Relaxed structures from a DFT study of perovskite BaTiO3; (110) film clamped to the lattice of SrRuO3

They can include metastable forms, forms that only their symmetry keeps from distorting, and reference structures, such as a clean host or a free molecule. Many lattices were held, and may come from another functional. Learned potentials proposed many of the starting structures, and made any amorphous part.

A crystal, started in the perovskite structure (BaTiO3), loosely relaxed in PBEsol while clamped as a (110) film:
{"group": "Cmcm", "cell": {"a": 5.516, "b": 5.706, "c": 7.8}, "sites": [["Ba", "4b", 0, 0.5, 0], ["O", "4a", 0, 0, 0], ["O", "8g", 0.2486, 0.2438, 0.25], ["Ti", "4c", 0, 0.0154, 0.25]]}

A crystal, started in the perovskite structure (BaTiO3), relaxed in PBEsol while clamped as a (110) film:
{"group": "Amm2", "cell": {"a": 3.9, "b": 5.516, "c": 5.728}, "sites": [["Ba", "2b", 0.5, 0, 0.9994], ["O", "2b", 0.5, 0, 0.5143], ["O", "4d", 0, 0.2473, 0.2644], ["Ti", "2a", 0, 0, 0.4876]]}

A crystal, started in the perovskite structure (BaTiO3), relaxed in r2SCAN+rVV10 while clamped as a (110) film:
{"group": "Amm2", "cell": {"a": 3.91, "b": 5.529, "c": 5.752}, "sites": [["Ba", "2a", 0, 0, 0.0033], ["O", "2a", 0, 0, 0.4892], ["O", "4e", 0.5, 0.2467, 0.7381], ["Ti", "2b", 0.5, 0, 0.5162]]}

A crystal, started in the perovskite structure (BaTiO3), relaxed in LDA while clamped as a (110) film:
{"group": "Amm2", "cell": {"a": 3.864, "b": 5.465, "c": 5.661}, "sites": [["Ba", "2a", 0, 0, 0.0019], ["O", "2a", 0, 0, 0.4903], ["O", "4e", 0.5, 0.2483, 0.741], ["Ti", "2b", 0.5, 0, 0.5109]]}
